Relaxed structures from a DFT study of Au on Al's site in Al2O3 (R-3c)

They can include metastable forms and reference structures, such as a clean host or a free molecule. Learned potentials proposed many of the starting structures, and made any amorphous part.

A periodic cell (Al75AuO114, net moment 2 μB), relaxed in HSE06:
190
Lattice="4.7529 10.9763 -4.3267 7.1293 -9.6043 -4.3267 -11.8822 -1.372 -4.3267" pbc="T T T"
O -0.733 -1.486 -11.892
O 1.646 0.114 -11.904
O -0.92 1.375 -11.902
Al -0.002 -0.001 -11.06
Al 0.005 -2.744 -10.573
Al -2.376 1.373 -10.575
Al 2.376 1.372 -10.586
O -1.645 -5.369 -9.728
O -3.83 -4.109 -9.727
O 0.921 -4.118 -9.73
O -1.645 -2.853 -9.734
O 3.101 -2.857 -9.739
O -4.019 -1.259 -9.74
O 0.727 -1.261 -9.741
O 5.48 -1.259 -9.739
O -1.455 -0.001 -9.739
O 3.298 0 -9.746
O -4.02 1.262 -9.732
O 0.727 1.259 -9.746
O 5.48 1.261 -9.741
O -1.649 2.859 -9.739
O 3.103 2.857 -9.746
O -3.83 4.113 -9.732
O 0.92 4.116 -9.741
O -1.651 5.377 -9.73
Al -4.76 -5.475 -8.881
Al 0.003 -5.486 -8.887
Al -2.374 -1.371 -8.894
Al 2.377 -1.371 -8.908
Al 7.127 -1.37 -8.894
Al -4.748 2.743 -8.889
Al 0 2.742 -8.908
Al 4.751 2.745 -8.908
Al -2.377 6.856 -8.887
Al -4.751 -8.221 -8.402
Al -2.375 -4.117 -8.411
Al 2.373 -4.116 -8.413
Al -4.744 0 -8.408
Al -0.003 0.001 -8.419
Al 4.753 -0.003 -8.419
Al 9.505 0.003 -8.411
Al -2.376 4.119 -8.413
Al 2.378 4.118 -8.419
Al -4.764 8.229 -8.402
O -0.923 -9.607 -7.577
O -3.102 -8.344 -7.577
O -0.727 -6.751 -7.575
O -5.487 -6.747 -7.56
O -3.298 -5.483 -7.565
O 1.455 -5.488 -7.57
O -5.484 -4.233 -7.566
O -0.727 -4.231 -7.571
O 4.015 -4.224 -7.568
O -3.092 -2.637 -7.569
O 1.641 -2.638 -7.575
O 6.401 -2.628 -7.573
O -5.622 -1.405 -7.578
O -0.919 -1.371 -7.573
O 3.835 -1.391 -7.597
O 8.582 -1.359 -7.569
O -3.1 -0.114 -7.573
O 1.652 -0.12 -7.597
O 6.399 -0.11 -7.573
O -5.454 1.495 -7.563
O -0.746 1.49 -7.597
O 4.03 1.492 -7.597
O 8.78 1.487 -7.571
O 1.445 2.745 -7.597
O 6.216 2.741 -7.575
O -3.29 2.75 -7.569
O -5.478 4.006 -7.568
O -0.729 4.013 -7.575
O 4.039 4.017 -7.597
O 8.778 4.005 -7.57
O -7.852 5.6 -7.566
O -3.105 5.6 -7.57
O 1.648 5.597 -7.573
O -5.673 6.855 -7.56
O -0.925 6.86 -7.571
O -3.108 8.121 -7.575
Al 2.376 1.372 -6.77
Al -7.131 -6.861 -6.727
Al -2.377 -6.858 -6.733
Al 2.376 -6.859 -6.727
Al -4.735 -2.759 -6.728
Al -0.008 -2.748 -6.729
Al 4.755 -2.743 -6.733
Al 9.509 -2.721 -6.728
Al -7.093 1.409 -6.702
Al -2.378 1.369 -6.732
Al 7.136 1.368 -6.729
Al -4.752 5.488 -6.727
Al 0 5.496 -6.729
Al 4.75 5.49 -6.733
Al -2.375 9.604 -6.733
Al -2.381 -1.377 -6.252
Al 2.37 -1.403 -6.277
Al 7.135 -1.373 -6.252
Al -0.025 2.765 -6.277
Al 4.783 2.754 -6.277
Al 2.373 6.866 -6.252
Al 2.374 -9.599 -6.246
Al -4.757 -5.492 -6.246
Al 0 -5.49 -6.248
Al 4.738 -5.476 -6.247
Al -7.096 -1.374 -6.225
Al -9.522 2.775 -6.225
Al -4.736 2.75 -6.247
Al 7.125 6.842 -6.247
Al -2.378 6.861 -6.248
O 3.2 0.054 -5.524
O 0.823 1.318 -5.524
O 3.105 2.744 -5.524
O 3.105 -8.119 -5.403
O 0.923 -6.861 -5.413
O 5.663 -6.855 -5.405
O -1.651 -5.6 -5.412
O 3.099 -5.6 -5.405
O 7.841 -5.581 -5.369
O -8.778 -4.016 -5.405
O -4.026 -4.009 -5.407
O 0.725 -4.01 -5.405
O 5.475 -4.003 -5.403
O -6.204 -2.752 -5.402
O -1.458 -2.751 -5.414
O 3.294 -2.753 -5.41
O -8.779 -1.486 -5.424
O -4.021 -1.49 -5.4
O 0.725 -1.495 -5.413
O 5.495 -1.498 -5.41
O -6.378 0.115 -5.369
O -1.669 0.106 -5.41
O -8.584 1.373 -5.423
O -3.829 1.376 -5.403
O 5.684 1.376 -5.413
O -6.392 2.639 -5.404
O -1.655 2.639 -5.41
O -4.024 4.231 -5.405
O 0.718 4.235 -5.413
O 5.489 4.23 -5.41
O -1.46 5.493 -5.406
O 3.302 5.508 -5.41
O 5.481 6.744 -5.403
O 0.723 6.754 -5.414
O 3.096 8.343 -5.4
O 0.917 9.607 -5.407
Al 4.749 -8.23 -4.56
Al -2.378 -4.119 -4.567
Al 2.372 -4.12 -4.562
Al -9.506 0 -4.579
Al -4.739 -0.001 -4.555
Al -0.041 -0.033 -4.567
Al 4.801 -0.018 -4.566
Al -2.378 4.122 -4.562
Al 2.367 4.168 -4.567
Al 4.745 8.22 -4.555
Al 2.377 -6.863 -4.086
Al -0.005 -2.752 -4.081
Al -4.756 -2.746 -4.084
Al 4.748 -2.748 -4.087
Al -7.122 1.365 -4.076
Al -2.379 1.378 -4.087
Al -0.006 5.496 -4.081
Al 4.758 5.487 -4.087
Au 2.376 1.372 -4.029
O -0.783 -1.29 -3.251
O 4.025 -1.256 -3.251
O -0.725 1.258 -3.251
O 3.828 4.114 -3.251
O 1.65 5.439 -3.251
O 1.649 -5.387 -3.242
O -0.926 -4.119 -3.246
O 3.831 -4.119 -3.241
O -3.114 -2.864 -3.242
O 1.645 -2.885 -3.236
O -5.477 -1.264 -3.239
O 1.333 -0.19 -3.189
O -3.301 0.005 -3.24
O -5.477 1.265 -3.233
O 4.25 1.25 -3.189
O -3.107 2.858 -3.241
O 1.544 3.056 -3.189
O -0.945 4.134 -3.236
Al -2.399 -1.38 -2.401
Al 2.389 -1.423 -2.375
Al -0.051 2.758 -2.375
Al -0.02 -0.029 -1.898
O -1.658 -0.112 -1.075
O 0.726 1.485 -1.097
O 0.912 -1.395 -1.043

A periodic cell (Al75AuO114, charge -1, net moment 1 μB), relaxed in HSE06:
190
Lattice="4.7529 10.9763 -4.3267 7.1293 -9.6043 -4.3267 -11.8822 -1.372 -4.3267" pbc="T T T"
O -0.73 -1.484 -11.912
O 1.652 0.111 -11.92
O -0.93 1.364 -11.915
Al 0.004 -0.001 -11.076
Al 0.007 -2.74 -10.579
Al -2.379 1.366 -10.579
Al 2.369 1.363 -10.576
O 0.913 -4.139 -9.768
O 5.505 -1.256 -9.765
O 0.716 -1.249 -9.774
O 3.317 -0.003 -9.771
O 0.683 1.303 -9.815
O -1.646 -5.378 -9.736
O -3.813 -4.115 -9.732
O -1.642 -2.855 -9.737
O 3.092 -2.855 -9.748
O -4.024 -1.264 -9.733
O -1.471 -0.001 -9.743
O -4.018 1.263 -9.729
O 5.485 1.266 -9.737
O -1.656 2.853 -9.733
O 3.099 2.851 -9.737
O -3.835 4.106 -9.715
O 0.924 4.123 -9.736
O -1.643 5.369 -9.72
Al -4.704 -5.51 -8.893
Al 0.001 -5.487 -8.893
Al -2.378 -1.375 -8.891
Al 7.129 -1.377 -8.893
Al -4.755 2.742 -8.888
Al 4.748 2.744 -8.89
Al -0.001 2.75 -8.903
Al -2.376 6.857 -8.893
Al 2.359 -1.345 -8.839
Al -0.023 0.022 -8.455
Al -4.749 -8.243 -8.412
Al -2.372 -4.113 -8.414
Al 2.378 -4.122 -8.431
Al -4.745 0.009 -8.412
Al 4.765 0.006 -8.433
Al 9.503 -0.001 -8.409
Al -2.382 4.116 -8.404
Al 2.376 4.118 -8.413
Al -4.751 8.23 -8.426
O 1.63 0.063 -7.802
O 1.555 -2.683 -7.681
O 3.923 -1.408 -7.666
O -0.918 -9.604 -7.581
O -3.095 -8.344 -7.584
O -5.465 -6.767 -7.554
O -0.726 -6.751 -7.57
O -3.287 -5.492 -7.572
O 1.457 -5.496 -7.573
O 4.038 -4.251 -7.59
O -5.466 -4.241 -7.563
O -0.738 -4.238 -7.572
O -3.113 -2.633 -7.578
O 6.418 -2.638 -7.574
O -5.665 -1.37 -7.568
O -0.939 -1.362 -7.582
O 8.588 -1.373 -7.569
O -3.111 -0.109 -7.567
O 6.411 -0.11 -7.575
O -5.477 1.489 -7.567
O -0.745 1.497 -7.585
O 4.035 1.496 -7.581
O 8.773 1.478 -7.566
O -3.3 2.744 -7.564
O 6.209 2.742 -7.565
O 1.444 2.771 -7.577
O -5.479 4.005 -7.574
O -0.734 4.012 -7.571
O 4.028 4.014 -7.579
O 8.78 3.991 -7.564
O -7.857 5.603 -7.577
O -3.107 5.6 -7.573
O 1.644 5.602 -7.572
O -5.675 6.859 -7.588
O -0.924 6.86 -7.575
O -3.103 8.118 -7.586
Al 2.36 1.363 -6.768
Al -7.117 -6.884 -6.709
Al -2.373 -6.868 -6.729
Al 2.379 -6.865 -6.724
Al 4.762 -2.767 -6.731
Al -4.753 -2.749 -6.726
Al -0.018 -2.741 -6.74
Al 9.512 -2.741 -6.728
Al -7.12 1.383 -6.716
Al -2.38 1.375 -6.727
Al 7.127 1.37 -6.725
Al -4.756 5.496 -6.733
Al -0.008 5.493 -6.728
Al 4.753 5.488 -6.727
Al -2.384 9.601 -6.737
Al 0.001 -5.486 -6.25
Al 7.129 -1.379 -6.251
Al -9.494 2.742 -6.252
Al -0.001 2.75 -6.259
Al 2.373 6.866 -6.251
Al 2.371 -9.609 -6.249
Al -4.757 -5.494 -6.249
Al 4.764 -5.486 -6.238
Al -7.131 -1.362 -6.246
Al -2.38 -1.374 -6.244
Al -4.752 2.75 -6.248
Al 4.739 2.744 -6.242
Al -2.388 6.867 -6.244
Al 7.147 6.853 -6.244
Au 2.38 -1.379 -6.013
O 3.103 -8.144 -5.402
O 0.916 -6.866 -5.408
O 5.681 -6.87 -5.409
O 3.109 -5.661 -5.396
O -1.65 -5.607 -5.407
O 7.885 -5.622 -5.404
O 5.606 -4.067 -5.425
O -8.775 -4.003 -5.414
O -4.041 -4.011 -5.405
O 0.727 -4.002 -5.41
O 3.512 -3.082 -5.36
O -1.521 -2.785 -5.418
O -6.213 -2.743 -5.414
O -8.779 -1.486 -5.419
O -4.032 -1.485 -5.407
O 5.486 -1.494 -5.409
O -6.394 0.113 -5.397
O -1.685 0.13 -5.399
O 3.218 0.369 -5.352
O -8.578 1.376 -5.403
O -3.845 1.379 -5.403
O 0.915 1.377 -5.421
O 5.698 1.387 -5.398
O -6.399 2.632 -5.404
O -1.652 2.636 -5.411
O 3.096 2.72 -5.416
O -4.023 4.225 -5.412
O 0.72 4.238 -5.409
O 5.481 4.232 -5.407
O -1.458 5.493 -5.41
O 3.301 5.509 -5.405
O 0.729 6.748 -5.409
O 5.487 6.751 -5.416
O 3.097 8.341 -5.402
O 0.919 9.601 -5.407
O 0.449 -1.484 -5.346
Al 4.753 -8.236 -4.566
Al 2.378 -4.176 -4.552
Al -2.398 -4.131 -4.568
Al -9.501 -0.001 -4.571
Al -4.754 -0.001 -4.563
Al -2.374 4.116 -4.564
Al 2.373 4.148 -4.57
Al 4.752 8.232 -4.571
Al -0.039 0.045 -4.546
Al 4.795 0.003 -4.547
Al 2.38 -6.885 -4.084
Al 4.782 -2.812 -4.078
Al -4.759 -2.744 -4.085
Al -0.038 -2.743 -4.07
Al -7.127 1.372 -4.081
Al -2.396 1.378 -4.086
Al 2.4 1.42 -4.08
Al -0.002 5.484 -4.086
Al 4.757 5.492 -4.085
O 1.654 -2.861 -3.267
O 4.03 -1.271 -3.271
O 1.455 0.007 -3.266
O -0.912 4.1 -3.258
O 1.65 -5.392 -3.243
O 3.85 -4.157 -3.178
O -0.929 -4.12 -3.24
O -3.116 -2.857 -3.237
O -5.484 -1.259 -3.249
O -0.757 -1.258 -3.196
O -3.306 -0.001 -3.241
O -5.481 1.26 -3.239
O -0.738 1.266 -3.243
O 4.043 1.281 -3.199
O -3.105 2.848 -3.241
O 1.65 2.868 -3.241
O 3.838 4.128 -3.234
O 1.651 5.381 -3.245
Al -2.393 -1.372 -2.389
Al 2.38 -1.373 -2.429
Al 0.004 2.744 -2.399
Al -0.008 -0.012 -1.918
O 0.924 -1.378 -1.092
O -1.656 -0.111 -1.072
O 0.73 1.473 -1.089

A periodic cell (Al75AuO114, charge -2), relaxed in HSE06:
190
Lattice="4.7529 10.9763 -4.3267 7.1293 -9.6043 -4.3267 -11.8822 -1.372 -4.3267" pbc="T T T"
O -0.73 -1.481 -11.908
O 1.65 0.112 -11.918
O -0.926 1.365 -11.907
Al 0.008 -0.006 -11.06
Al 0.018 -2.736 -10.568
Al -2.373 1.367 -10.579
Al 2.374 1.351 -10.568
O 0.908 -4.16 -9.794
O 3.095 -2.869 -9.764
O 0.72 -1.247 -9.764
O 5.524 -1.249 -9.794
O 3.313 -0.001 -9.764
O 0.695 1.293 -9.794
O -1.648 -5.377 -9.732
O -3.811 -4.114 -9.732
O -1.641 -2.856 -9.739
O -4.02 -1.264 -9.739
O -1.468 0.001 -9.743
O -4.009 1.271 -9.73
O 5.487 1.27 -9.743
O 3.099 2.848 -9.739
O -1.653 2.854 -9.731
O -3.835 4.106 -9.722
O 0.919 4.115 -9.732
O -1.647 5.368 -9.724
Al -4.7 -5.507 -8.891
Al 0.003 -5.485 -8.895
Al -2.376 -1.374 -8.89
Al 7.124 -1.371 -8.895
Al -4.755 2.744 -8.892
Al 0.001 2.74 -8.895
Al 4.75 2.744 -8.89
Al -2.38 6.857 -8.894
Al 2.376 -1.372 -8.732
Al -4.749 -8.243 -8.41
Al -2.367 -4.11 -8.406
Al 2.376 -4.122 -8.439
Al -4.739 0.011 -8.414
Al -0.006 0.002 -8.439
Al 4.757 0.003 -8.439
Al 9.504 0.003 -8.407
Al -2.379 4.114 -8.407
Al 2.376 4.104 -8.407
Al -4.754 8.232 -8.431
O 1.565 -2.714 -7.722
O 3.943 -1.403 -7.722
O 1.619 0.001 -7.722
O -0.918 -9.604 -7.582
O -3.098 -8.347 -7.579
O -0.729 -6.754 -7.57
O -3.286 -5.494 -7.569
O 1.457 -5.503 -7.58
O 4.043 -4.254 -7.598
O -5.464 -4.242 -7.562
O -0.732 -4.237 -7.573
O -3.122 -2.637 -7.582
O 6.411 -2.631 -7.573
O -5.662 -1.365 -7.571
O -0.953 -1.375 -7.598
O 8.589 -1.37 -7.57
O -3.112 -0.11 -7.568
O 6.413 -0.103 -7.581
O -5.475 1.492 -7.568
O -0.742 1.489 -7.581
O 4.038 1.512 -7.598
O 8.775 1.483 -7.567
O -3.296 2.742 -7.567
O 6.213 2.749 -7.568
O 1.448 2.752 -7.573
O -5.473 4.004 -7.581
O -0.732 4.007 -7.57
O 4.03 4.021 -7.582
O 8.782 3.995 -7.568
O -7.859 5.607 -7.579
O -3.107 5.597 -7.582
O 1.637 5.592 -7.569
O -5.676 6.861 -7.592
O -0.928 6.856 -7.579
O -3.105 8.119 -7.592
O -5.464 -6.769 -7.549
Al 0.053 -2.721 -6.766
Al 4.705 -2.709 -6.766
Al 2.369 1.314 -6.766
Al -7.122 -6.878 -6.713
Al -2.374 -6.874 -6.724
Al 2.379 -6.861 -6.727
Al -4.755 -2.748 -6.726
Al 9.515 -2.735 -6.724
Al -7.119 1.387 -6.713
Al -2.379 1.369 -6.727
Al 7.127 1.375 -6.727
Al -4.753 5.499 -6.733
Al -0.014 5.492 -6.724
Al 4.75 5.491 -6.726
Al -2.387 9.599 -6.733
Al 2.369 -9.606 -6.252
Al -0.008 -5.482 -6.255
Al -7.133 -1.361 -6.25
Al 7.127 -1.382 -6.255
Al 0.009 2.747 -6.255
Al -4.752 2.75 -6.252
Al 7.14 6.857 -6.25
Al -4.76 -5.5 -6.248
Al 4.765 -5.465 -6.238
Al -2.364 -1.395 -6.238
Al -9.493 2.744 -6.248
Al 4.726 2.744 -6.238
Al -2.394 6.872 -6.242
Al 2.369 6.872 -6.248
Au 2.376 -1.372 -5.568
O 3.104 -8.141 -5.403
O 0.914 -6.864 -5.412
O 5.68 -6.864 -5.408
O 3.105 -5.658 -5.399
O -1.658 -5.62 -5.405
O 7.887 -5.62 -5.399
O 5.611 -4.069 -5.409
O -8.778 -4.003 -5.417
O -4.059 -4.021 -5.399
O 0.714 -4.012 -5.409
O 3.521 -3.1 -5.388
O -1.578 -2.826 -5.409
O -6.214 -2.741 -5.411
O -8.781 -1.484 -5.417
O -4.033 -1.488 -5.408
O 0.307 -1.501 -5.388
O 5.493 -1.491 -5.409
O -6.393 0.114 -5.395
O -1.7 0.139 -5.399
O 3.299 0.484 -5.388
O -8.579 1.378 -5.397
O -3.85 1.382 -5.403
O 0.921 1.387 -5.409
O 5.722 1.403 -5.399
O -6.399 2.631 -5.405
O -1.65 2.639 -5.412
O 3.094 2.779 -5.409
O -4.021 4.216 -5.416
O 0.714 4.245 -5.405
O 5.48 4.236 -5.408
O -1.46 5.496 -5.412
O 3.299 5.524 -5.399
O 0.727 6.75 -5.405
O 5.486 6.751 -5.411
O 3.095 8.346 -5.397
O 0.92 9.608 -5.405
Al 4.753 -8.231 -4.565
Al -2.421 -4.153 -4.565
Al 2.362 -4.165 -4.565
Al -9.503 -0.001 -4.568
Al -4.753 -0.002 -4.566
Al -0.036 0.036 -4.565
Al 4.801 0.012 -4.565
Al -2.376 4.118 -4.564
Al 2.366 4.172 -4.565
Al 4.751 8.235 -4.568
Al 2.378 -6.879 -4.087
Al 4.794 -2.816 -4.098
Al -4.765 -2.743 -4.084
Al -0.084 -2.744 -4.098
Al -7.127 1.371 -4.08
Al -2.394 1.379 -4.088
Al 2.417 1.444 -4.099
Al -0.011 5.494 -4.08
Al 4.759 5.497 -4.084
O 1.625 -2.874 -3.25
O -5.485 -1.254 -3.254
O 4.051 -1.272 -3.25
O 1.451 0.029 -3.25
O -0.91 4.103 -3.255
O 1.648 -5.391 -3.244
O -0.943 -4.125 -3.235
O 3.845 -4.149 -3.185
O -3.131 -2.86 -3.222
O -0.764 -1.256 -3.185
O -3.308 0.001 -3.241
O -5.481 1.263 -3.24
O -0.741 1.268 -3.244
O 4.046 1.289 -3.185
O -3.103 2.848 -3.242
O 1.651 2.878 -3.235
O 3.84 4.141 -3.222
O 1.647 5.39 -3.242
Al -2.396 -1.37 -2.386
Al 2.376 -1.372 -2.446
Al 0.003 2.744 -2.399
Al -0.009 -0.009 -1.924
O 0.922 -1.374 -1.091
O -1.656 -0.105 -1.069
O 0.726 1.477 -1.084

A periodic cell (Al75AuO114, net moment 2 μB), relaxed in DD-r2SCAN (32.2% exact exchange):
190
Lattice="4.7188 10.8976 -4.2966 7.0782 -9.5354 -4.2966 -11.797 -1.3622 -4.2966" pbc="T T T"
O -0.728 -1.475 -11.811
O 1.634 0.112 -11.823
O -0.912 1.364 -11.821
Al -0.002 -0.002 -10.984
Al 0.005 -2.725 -10.501
Al -2.359 1.363 -10.503
Al 2.359 1.362 -10.514
O -1.633 -5.331 -9.662
O -3.803 -4.08 -9.661
O 0.914 -4.089 -9.664
O -1.633 -2.833 -9.667
O 3.079 -2.837 -9.673
O -3.989 -1.251 -9.674
O 0.723 -1.253 -9.674
O 5.441 -1.251 -9.673
O -1.445 -0.001 -9.673
O 3.274 0 -9.679
O -3.991 1.253 -9.666
O 0.722 1.25 -9.679
O 5.441 1.252 -9.674
O -1.637 2.837 -9.673
O 3.081 2.835 -9.679
O -3.804 4.083 -9.665
O 0.913 4.086 -9.674
O -1.639 5.338 -9.664
Al -4.726 -5.436 -8.82
Al 0.003 -5.447 -8.826
Al -2.357 -1.362 -8.833
Al 2.36 -1.362 -8.846
Al 7.076 -1.36 -8.833
Al -4.714 2.722 -8.827
Al -0.001 2.722 -8.846
Al 4.717 2.725 -8.846
Al -2.36 6.807 -8.826
Al -2.358 -4.088 -8.354
Al 2.356 -4.087 -8.357
Al -4.71 0 -8.352
Al -0.003 0 -8.362
Al 4.719 -0.003 -8.362
Al 9.437 0.002 -8.354
Al -2.359 4.088 -8.357
Al 2.361 4.088 -8.362
Al -4.718 -8.163 -8.346
Al -4.729 8.169 -8.346
O -0.916 -9.539 -7.526
O -3.08 -8.284 -7.526
O -5.448 -6.7 -7.509
O -0.723 -6.704 -7.524
O -3.273 -5.444 -7.514
O 1.445 -5.45 -7.519
O -5.446 -4.202 -7.515
O -0.722 -4.2 -7.519
O 3.986 -4.193 -7.517
O -3.071 -2.619 -7.518
O 1.63 -2.62 -7.524
O 6.354 -2.61 -7.521
O -5.58 -1.395 -7.526
O -0.912 -1.361 -7.521
O 3.808 -1.381 -7.545
O 8.521 -1.35 -7.518
O -3.078 -0.113 -7.521
O 1.64 -0.119 -7.545
O 6.352 -0.109 -7.521
O -5.415 1.483 -7.511
O -0.741 1.478 -7.545
O 4 1.48 -7.545
O 8.716 1.475 -7.519
O -3.265 2.73 -7.517
O 1.436 2.724 -7.545
O 6.171 2.721 -7.524
O -5.439 3.977 -7.517
O -0.725 3.984 -7.524
O 4.009 3.988 -7.545
O 8.714 3.976 -7.519
O -7.796 5.558 -7.515
O -3.083 5.558 -7.519
O 1.636 5.556 -7.521
O -5.631 6.805 -7.508
O -0.918 6.811 -7.519
O -3.086 8.063 -7.524
Al -7.08 -6.812 -6.681
Al -2.36 -6.81 -6.687
Al 2.359 -6.81 -6.681
Al -4.701 -2.74 -6.681
Al -0.007 -2.729 -6.683
Al 4.721 -2.724 -6.686
Al 9.441 -2.701 -6.681
Al -7.041 1.397 -6.656
Al -2.361 1.359 -6.686
Al 2.359 1.362 -6.725
Al 7.084 1.358 -6.683
Al -4.718 5.448 -6.681
Al -0.001 5.456 -6.683
Al 4.716 5.45 -6.686
Al -2.358 9.534 -6.687
Al 2.356 -9.531 -6.204
Al -4.722 -5.454 -6.204
Al 0 -5.451 -6.207
Al 4.704 -5.437 -6.206
Al -7.044 -1.364 -6.185
Al -2.364 -1.368 -6.211
Al 2.354 -1.392 -6.235
Al 7.084 -1.363 -6.211
Al -4.702 2.73 -6.206
Al -0.024 2.743 -6.235
Al 4.747 2.734 -6.235
Al -9.454 2.754 -6.185
Al -2.361 6.811 -6.207
Al 2.356 6.817 -6.211
Al 7.074 6.792 -6.206
O 3.175 0.054 -5.482
O 0.818 1.309 -5.482
O 3.084 2.722 -5.482
O 3.083 -8.062 -5.367
O 0.916 -6.813 -5.376
O 5.622 -6.806 -5.368
O -1.638 -5.56 -5.376
O 3.078 -5.56 -5.368
O -8.715 -3.988 -5.368
O -3.997 -3.982 -5.371
O 0.72 -3.983 -5.369
O 5.436 -3.975 -5.367
O -6.16 -2.732 -5.366
O -1.449 -2.732 -5.377
O 3.27 -2.733 -5.373
O -8.716 -1.474 -5.388
O -3.992 -1.479 -5.364
O 0.72 -1.484 -5.377
O 5.456 -1.487 -5.374
O -1.657 0.104 -5.374
O -8.523 1.362 -5.388
O -3.802 1.365 -5.367
O 5.643 1.366 -5.377
O -6.346 2.62 -5.368
O -1.643 2.62 -5.373
O -3.995 4.2 -5.368
O 0.713 4.203 -5.377
O 5.449 4.198 -5.373
O -1.45 5.453 -5.369
O 3.278 5.468 -5.374
O 0.718 6.706 -5.377
O 5.442 6.695 -5.367
O 3.074 8.282 -5.364
O 0.909 9.538 -5.371
O 7.785 -5.54 -5.334
O -6.332 0.113 -5.334
Al 4.715 -8.172 -4.529
Al -2.361 -4.09 -4.536
Al 2.355 -4.091 -4.531
Al -9.438 0 -4.547
Al -4.705 -0.001 -4.523
Al -0.042 -0.035 -4.536
Al 4.769 -0.019 -4.536
Al -2.361 4.092 -4.531
Al 2.35 4.139 -4.536
Al 4.71 8.16 -4.523
Al 2.36 -6.814 -4.06
Al -4.722 -2.726 -4.058
Al -0.005 -2.733 -4.055
Al 4.714 -2.729 -4.06
Al -2.362 1.368 -4.06
Al 4.724 5.447 -4.06
Al -0.006 5.456 -4.055
Al -7.071 1.355 -4.05
Au 2.359 1.362 -4.002
O 1.637 -5.349 -3.22
O -0.918 -4.09 -3.225
O 3.804 -4.09 -3.22
O 1.632 -2.864 -3.215
O -3.093 -2.844 -3.221
O -5.438 -1.255 -3.217
O -0.778 -1.282 -3.23
O 3.995 -1.248 -3.23
O 1.326 -0.188 -3.168
O -3.276 0.005 -3.218
O -0.719 1.25 -3.23
O 4.218 1.242 -3.168
O -5.439 1.256 -3.212
O -3.085 2.836 -3.22
O 1.533 3.031 -3.168
O -0.938 4.104 -3.215
O 3.801 4.083 -3.23
O 1.638 5.4 -3.23
Al -2.382 -1.371 -2.385
Al 2.371 -1.413 -2.359
Al -0.05 2.739 -2.359
Al -0.019 -0.029 -1.888
O -1.646 -0.111 -1.069
O 0.721 1.473 -1.091
O 0.904 -1.385 -1.037
